Relaxed structures: P4/mbm Hf3Ge2(110) on Pnma TiSi(110)

2 cells of Hf3Ge2(110) on 2 of TiSi(110), with [001] along [1-10]; the film is strained by +1.0% and −0.5% in the plane and +0.1% along its normal. The learned potential PET-MAD placed the film on the substrate, for up to three pairs of terminations. DFT then relaxed up to 6 Å on each side of the interface, with the rest of the substrate held and the rest of the film rigid, and the same atoms of each slab alone.

The interface (24 Ge, 36 Hf, 32 Si and 32 Ti atoms), relaxed in r2SCAN+rVV10:
124
Lattice="0 7.4433 0 -9.9762 0 0 0 0 40.32" pbc="T T F"
Si -5.536 4.837 7.042
Si -0.548 4.837 7.042
Ti -8.03 5.649 6.971
Ti -3.042 5.649 6.971
Si -8.194 0.673 7.267
Si -3.206 0.673 7.267
Ti -5.611 7.326 7.921
Ti -0.623 7.326 7.921
Ti -9.339 2.788 8.348
Ti -4.351 2.788 8.348
Si -6.794 2.088 8.517
Si -1.806 2.088 8.517
Si -9.294 5.229 9.03
Si -4.306 5.229 9.03
Ti -6.86 4.489 9.404
Ti -1.872 4.489 9.404
Ti -8.126 7.371 9.849
Ti -3.138 7.371 9.849
Si -5.734 6.614 10.312
Si -0.746 6.614 10.312
Si -8.173 2.362 10.546
Si -3.185 2.362 10.546
Ti -5.622 1.622 10.95
Ti -0.634 1.622 10.95
Ti -9.341 4.475 11.457
Ti -4.353 4.475 11.457
Si -6.762 3.738 11.853
Si -1.774 3.738 11.853
Si -9.254 6.939 12.123
Si -4.266 6.939 12.123
Ti -6.843 6.191 12.54
Ti -1.855 6.191 12.54
Ti -8.121 1.627 13.011
Ti -3.133 1.627 13.011
Si -5.716 0.877 13.406
Si -0.711 0.878 13.422
Si -8.193 4.109 13.723
Si -3.208 4.087 13.726
Ti -5.626 3.353 14.08
Ti -0.64 3.351 14.124
Ti -9.343 6.225 14.625
Ti -4.346 6.231 14.589
Si -1.798 5.452 15.041
Si -6.754 5.468 15.082
Si -4.266 1.263 15.21
Si -9.249 1.26 15.277
Ti -6.837 0.513 15.732
Ti -1.876 0.489 15.68
Ti -3.117 3.327 16.192
Ti -8.128 3.414 16.158
Si -5.59 2.686 16.52
Si -0.718 2.617 16.567
Si -3.249 5.706 16.967
Si -8.213 5.856 16.976
Ti -0.668 5.038 17.323
Ti -4.42 0.425 17.506
Ti -5.675 5.059 17.516
Ti -9.365 0.586 17.721
Si -1.736 7.107 18.107
Si -6.856 7.32 18.311
Ti -6.898 2.392 18.484
Si -9.425 3.149 18.522
Ti -1.828 2.045 18.738
Si -4.459 2.224 19.165
Ge -3.142 4.161 19.546
Hf -8.217 5.387 19.734
Ge -3.308 0.023 19.858
Hf -8.5 1.724 20.463
Hf -0.754 7.206 20.735
Hf -5.78 0.154 20.756
Hf -5.764 3.754 20.842
Hf -0.762 3.912 20.838
Hf -3.203 1.984 21.724
Hf -3.304 5.602 21.821
Ge -8.249 3.821 22.104
Ge -8.219 7.195 22.085
Ge -1.948 0.035 23.382
Ge -4.584 0.074 23.379
Hf -9.922 1.856 23.357
Hf -6.61 1.869 23.393
Ge -4.585 3.707 23.419
Ge -1.945 3.731 23.42
Hf -9.972 5.58 23.433
Hf -6.503 5.585 23.424
Ge -8.258 0.026 24.713
Ge -8.262 3.736 24.716
Hf -3.269 1.883 25.122
Hf -3.269 5.605 25.122
Hf -5.765 0.019 25.916
Hf -0.776 0.023 25.916
Hf -5.765 3.741 25.916
Hf -0.776 3.745 25.916
Hf -8.259 1.885 26.711
Hf -8.259 5.606 26.711
Ge -3.269 0.023 27.117
Ge -3.269 3.745 27.117
Ge -9.555 0.024 28.425
Ge -6.961 0.026 28.422
Hf -4.972 1.881 28.422
Hf -1.568 1.884 28.423
Ge -9.555 3.746 28.425
Ge -6.961 3.748 28.422
Hf -4.972 5.603 28.422
Hf -1.568 5.606 28.423
Ge -3.27 0.024 29.757
Ge -3.27 3.746 29.757
Hf -8.26 1.884 30.17
Hf -8.26 5.605 30.17
Hf -5.779 0.02 30.903
Hf -0.766 0.021 30.904
Hf -5.779 3.742 30.903
Hf -0.766 3.743 30.904
Hf -3.274 1.882 31.836
Hf -3.274 5.604 31.836
Ge -8.259 0.018 32.294
Ge -8.259 3.74 32.294
Hf -6.436 1.884 33.208
Hf -0.109 1.881 33.21
Hf -6.436 5.606 33.208
Hf -0.109 5.603 33.21
Ge -4.556 0.022 33.47
Ge -1.988 0.021 33.471
Ge -4.556 3.744 33.47
Ge -1.988 3.742 33.471

The strained slab of P4/mbm Hf3Ge2(110) alone (24 Ge and 36 Hf atoms), relaxed in r2SCAN+rVV10:
60
Lattice="0 7.4433 0 -9.9762 0 0 0 0 26.88" pbc="T T F"
Ge -3.278 0.013 6.544
Ge -3.277 3.734 6.544
Hf -8.327 1.872 7.059
Hf -8.206 5.594 7.059
Hf -5.771 0.189 7.685
Hf -5.77 3.556 7.684
Hf -0.785 3.909 7.685
Hf -0.786 7.279 7.684
Hf -3.232 1.873 8.576
Hf -3.324 5.594 8.575
Ge -8.266 0.012 8.95
Ge -8.266 3.733 8.95
Ge -4.598 0.022 10.244
Ge -1.958 0.001 10.243
Hf -6.571 1.872 10.243
Hf -0.007 1.873 10.216
Ge -4.598 3.723 10.244
Ge -1.958 3.744 10.243
Hf -9.961 5.595 10.242
Hf -6.549 5.594 10.216
Ge -8.266 0.013 11.547
Ge -8.266 3.734 11.547
Hf -3.277 1.873 11.961
Hf -3.277 5.595 11.961
Hf -5.773 0.009 12.755
Hf -0.784 0.013 12.755
Hf -5.773 3.731 12.755
Hf -0.784 3.735 12.755
Hf -8.268 1.875 13.55
Hf -8.268 5.596 13.55
Ge -3.277 0.013 13.956
Ge -3.277 3.735 13.956
Ge -9.563 0.014 15.263
Ge -6.969 0.016 15.26
Hf -4.981 1.871 15.261
Hf -1.576 1.874 15.261
Ge -9.563 3.736 15.263
Ge -6.969 3.738 15.26
Hf -4.981 5.593 15.261
Hf -1.576 5.596 15.261
Ge -3.278 0.014 16.596
Ge -3.278 3.736 16.596
Hf -8.268 1.874 17.008
Hf -8.268 5.595 17.008
Hf -5.787 0.01 17.741
Hf -0.774 0.011 17.742
Hf -5.787 3.732 17.741
Hf -0.774 3.733 17.742
Hf -3.282 1.872 18.674
Hf -3.282 5.594 18.674
Ge -8.267 0.008 19.132
Ge -8.267 3.73 19.132
Hf -6.444 1.874 20.046
Hf -0.118 1.871 20.049
Hf -6.444 5.596 20.046
Hf -0.118 5.593 20.049
Ge -4.564 0.012 20.309
Ge -1.996 0.011 20.31
Ge -4.564 3.734 20.309
Ge -1.996 3.732 20.31

The interface (24 Ge, 36 Hf, 32 Si and 32 Ti atoms), relaxed in r2SCAN+rVV10:
124
Lattice="0 7.4433 0 -9.9762 0 0 0 0 40.32" pbc="T T F"
Si -8.141 0.611 6.776
Si -3.153 0.611 6.776
Ti -5.627 0.014 7.394
Ti -0.639 0.014 7.394
Ti -9.374 2.746 7.894
Ti -4.386 2.746 7.894
Si -6.843 2.145 7.977
Si -1.855 2.145 7.977
Si -9.343 5.261 8.248
Si -4.355 5.261 8.248
Ti -6.884 4.509 8.906
Ti -1.896 4.509 8.906
Ti -8.123 7.362 9.305
Ti -3.135 7.362 9.305
Si -5.708 6.593 9.724
Si -0.72 6.593 9.724
Si -8.161 2.371 10.028
Si -3.172 2.371 10.028
Ti -5.616 1.622 10.402
Ti -0.628 1.622 10.402
Ti -9.331 4.509 10.844
Ti -4.343 4.509 10.844
Si -6.744 3.751 11.31
Si -1.756 3.751 11.31
Si -9.251 6.955 11.576
Si -4.263 6.955 11.576
Ti -6.847 6.202 11.997
Ti -1.859 6.202 11.997
Ti -8.121 1.627 12.448
Ti -3.133 1.627 12.448
Si -5.71 0.879 12.866
Si -0.722 0.879 12.866
Si -8.204 4.101 13.145
Si -3.216 4.101 13.145
Ti -5.627 3.353 13.562
Ti -0.639 3.353 13.562
Ti -9.349 6.224 14.006
Ti -4.334 6.25 14.048
Si -6.745 5.49 14.425
Si -1.785 5.48 14.455
Si -9.229 1.224 14.73
Si -4.264 1.272 14.74
Ti -6.807 0.5 15.204
Ti -1.833 0.472 15.219
Ti -8.126 3.4 15.606
Ti -3.144 3.415 15.593
Si -0.697 2.616 15.964
Si -5.734 2.639 16.069
Si -8.184 5.9 16.219
Si -3.168 5.898 16.344
Ti -5.639 5.131 16.674
Ti -0.64 5.088 16.686
Ti -9.349 0.474 17.228
Ti -4.305 0.542 17.195
Si -6.891 7.241 17.783
Si -9.236 2.868 17.865
Si -4.3 3.027 17.87
Si -1.72 7.124 18.042
Ti -1.922 2.163 18.065
Ti -6.781 2.275 18.453
Ti -8.354 5.096 18.508
Ti -3.347 5.268 18.767
Si -0.963 4.138 18.957
Si -6.022 5.486 19.251
Ge -4.956 0.31 19.738
Ge -4.925 3.532 20.099
Hf -9.873 1.957 20.297
Hf -0.247 5.991 20.406
Hf -7.525 7.352 20.791
Hf -2.513 0.337 20.89
Hf -7.514 3.999 21.021
Hf -2.443 3.642 21.095
Hf -4.941 5.724 21.801
Hf -5.047 1.881 22.024
Ge -9.972 0.224 22.349
Ge 0 3.876 22.262
Ge -6.341 0.067 23.545
Ge -3.673 0.102 23.561
Hf -8.255 2.005 23.563
Hf -1.719 2.012 23.589
Ge -6.303 3.88 23.566
Ge -3.702 3.852 23.585
Hf -8.322 5.704 23.57
Hf -1.7 5.704 23.559
Ge -0.009 0.127 24.896
Ge -0.007 3.841 24.876
Hf -5 1.98 25.286
Hf -5 5.702 25.286
Hf -7.496 0.116 26.08
Hf -2.507 0.121 26.08
Hf -7.496 3.838 26.08
Hf -2.507 3.842 26.08
Hf -0.015 1.982 26.875
Hf -0.015 5.704 26.875
Ge -5 0.121 27.281
Ge -5 3.842 27.281
Ge -8.693 0.123 28.586
Ge -1.311 0.122 28.589
Hf -6.704 1.979 28.586
Hf -3.3 1.982 28.587
Ge -8.693 3.845 28.586
Ge -1.311 3.843 28.589
Hf -6.704 5.7 28.586
Hf -3.3 5.703 28.587
Ge -5.002 0.121 29.922
Ge -5.002 3.843 29.922
Hf -0.015 1.981 30.334
Hf -0.015 5.703 30.334
Hf -7.51 0.118 31.067
Hf -2.498 0.119 31.068
Hf -7.51 3.839 31.067
Hf -2.498 3.84 31.068
Hf -5.006 1.98 32
Hf -5.006 5.702 32
Ge -0.014 0.115 32.458
Ge -0.014 3.837 32.458
Hf -8.168 1.981 33.372
Hf -1.841 1.978 33.374
Hf -8.168 5.703 33.372
Hf -1.841 5.7 33.374
Ge -6.287 0.12 33.634
Ge -3.719 0.118 33.635
Ge -6.287 3.841 33.634
Ge -3.719 3.84 33.635

The interface (24 Ge, 36 Hf, 32 Si and 32 Ti atoms), relaxed in r2SCAN+rVV10:
124
Lattice="0 7.4433 0 -9.9762 0 0 0 0 40.32" pbc="T T F"
Ti -8.03 5.649 6.684
Ti -3.042 5.649 6.684
Si -5.536 4.837 6.755
Si -0.548 4.837 6.755
Si -8.194 0.673 6.98
Si -3.206 0.673 6.98
Ti -5.611 7.326 7.634
Ti -0.623 7.326 7.634
Ti -9.339 2.788 8.061
Ti -4.351 2.788 8.061
Si -6.794 2.088 8.231
Si -1.806 2.088 8.231
Si -9.294 5.229 8.744
Si -4.306 5.229 8.744
Ti -6.86 4.489 9.118
Ti -1.872 4.489 9.118
Ti -8.126 7.371 9.562
Ti -3.138 7.371 9.562
Si -5.734 6.614 10.025
Si -0.746 6.614 10.025
Si -8.173 2.362 10.259
Si -3.185 2.362 10.259
Ti -5.622 1.622 10.663
Ti -0.634 1.622 10.663
Ti -9.341 4.475 11.17
Ti -4.353 4.475 11.17
Si -6.762 3.738 11.566
Si -1.774 3.738 11.566
Si -9.254 6.939 11.836
Si -4.266 6.939 11.836
Ti -6.843 6.191 12.254
Ti -1.855 6.191 12.254
Ti -8.121 1.627 12.724
Ti -3.133 1.627 12.724
Si -5.692 0.879 13.131
Si -0.721 0.871 13.154
Si -8.198 4.1 13.413
Si -3.215 4.105 13.417
Ti -5.625 3.347 13.843
Ti -0.635 3.364 13.809
Ti -9.345 6.216 14.349
Ti -4.36 6.218 14.342
Si -6.809 5.473 14.739
Si -1.824 5.507 14.734
Si -9.251 1.215 14.997
Si -4.249 1.24 15.007
Ti -6.843 0.487 15.371
Ti -1.848 0.49 15.519
Ti -8.088 3.319 15.814
Ti -3.129 3.411 15.835
Si -0.662 2.667 16.209
Si -5.709 2.586 16.294
Si -8.234 5.651 16.776
Si -3.173 5.85 16.756
Ti -5.611 5.039 16.915
Ti -0.703 5.162 16.956
Ti -4.346 0.508 17.478
Ti -9.296 0.555 17.478
Si -6.742 7.077 17.782
Si -4.286 3.096 18.12
Si -9.215 3.249 18.12
Si -1.751 0.002 18.356
Ti -1.806 2.753 18.36
Ti -6.836 1.994 18.499
Hf -3.386 5.396 19.65
Hf -0.114 5.434 19.859
Ge -8.076 7.322 20
Ge -5.468 7.279 19.989
Ge -5.507 3.646 20.148
Hf -3.529 1.625 20.232
Ge -8.052 3.634 20.215
Hf -0.035 1.661 20.252
Ge -1.807 3.586 21.142
Ge -1.803 7.191 21.257
Hf -6.767 1.697 21.725
Hf -6.793 5.487 21.76
Hf -4.284 3.659 22.532
Hf -9.286 7.218 22.522
Hf -4.295 7.21 22.515
Hf -9.303 3.636 22.566
Hf -1.81 1.712 23.277
Hf -1.808 5.39 23.311
Ge -6.79 3.562 23.734
Ge -6.793 7.308 23.745
Hf -8.498 1.699 25.028
Hf -5.094 1.702 25.028
Ge -3.105 3.563 25.03
Ge -0.511 3.565 25.027
Hf -8.498 5.42 25.028
Hf -5.094 5.423 25.028
Ge -3.105 7.285 25.03
Ge -0.511 7.287 25.027
Ge -6.796 3.563 26.335
Ge -6.796 7.285 26.335
Hf -1.806 1.7 26.742
Hf -1.806 5.422 26.742
Hf -9.29 3.562 27.536
Hf -4.303 3.558 27.537
Hf -9.29 7.284 27.536
Hf -4.303 7.279 27.537
Hf -6.797 1.702 28.331
Hf -6.797 5.423 28.331
Ge -1.807 3.561 28.733
Ge -1.807 7.282 28.733
Hf -3.512 1.7 30.036
Hf -0.105 1.699 30.036
Ge -8.115 3.563 30.036
Ge -5.477 3.562 30.038
Hf -3.512 5.422 30.036
Hf -0.105 5.421 30.036
Ge -8.115 7.285 30.036
Ge -5.477 7.284 30.038
Ge -1.806 3.558 31.316
Ge -1.806 7.28 31.316
Hf -6.8 1.7 31.689
Hf -6.8 5.422 31.689
Hf -9.292 3.557 32.619
Hf -4.3 3.555 32.619
Hf -9.292 7.279 32.619
Hf -4.3 7.277 32.619
Hf -1.813 1.697 33.203
Hf -1.813 5.419 33.203
Ge -6.794 3.566 33.712
Ge -6.794 7.288 33.712

The strained slab of P4/mbm Hf3Ge2(110) alone (24 Ge and 36 Hf atoms), relaxed in r2SCAN+rVV10:
60
Lattice="0 7.4433 0 -9.9762 0 0 0 0 26.88" pbc="T T F"
Ge -8.086 3.557 6.523
Ge -5.496 3.557 6.525
Ge -8.086 7.279 6.523
Ge -5.496 7.279 6.525
Hf -9.951 1.697 6.809
Hf -3.63 1.697 6.81
Hf -9.951 5.418 6.809
Hf -3.63 5.418 6.81
Ge -1.803 3.558 7.749
Ge -1.803 7.279 7.749
Hf -6.791 1.696 8.189
Hf -6.791 5.418 8.189
Hf -9.28 3.557 9.141
Hf -4.301 3.557 9.141
Hf -9.28 7.279 9.141
Hf -4.301 7.279 9.141
Hf -1.803 1.697 9.885
Hf -1.803 5.419 9.885
Ge -6.79 3.557 10.285
Ge -6.79 7.278 10.285
Hf -8.493 1.694 11.622
Hf -5.088 1.697 11.622
Ge -3.099 3.559 11.624
Ge -0.505 3.561 11.622
Hf -8.493 5.416 11.622
Hf -5.088 5.419 11.622
Ge -3.099 7.28 11.624
Ge -0.505 7.282 11.622
Ge -6.79 3.559 12.93
Ge -6.79 7.281 12.93
Hf -1.801 1.696 13.337
Hf -1.801 5.418 13.337
Hf -9.284 3.558 14.131
Hf -4.297 3.554 14.131
Hf -9.284 7.28 14.131
Hf -4.297 7.275 14.131
Hf -6.792 1.697 14.926
Hf -6.792 5.419 14.926
Ge -1.802 3.556 15.327
Ge -1.802 7.278 15.327
Hf -3.507 1.696 16.631
Hf -0.1 1.695 16.63
Ge -8.109 3.558 16.63
Ge -5.471 3.558 16.632
Hf -3.507 5.417 16.631
Hf -0.1 5.416 16.63
Ge -8.109 7.28 16.63
Ge -5.471 7.28 16.632
Ge -1.801 3.554 17.91
Ge -1.801 7.275 17.91
Hf -6.795 1.696 18.283
Hf -6.795 5.418 18.283
Hf -9.286 3.553 19.213
Hf -4.294 3.55 19.213
Hf -9.286 7.275 19.213
Hf -4.294 7.272 19.213
Hf -1.808 1.693 19.797
Hf -1.808 5.414 19.797
Ge -6.789 3.562 20.306
Ge -6.789 7.283 20.306
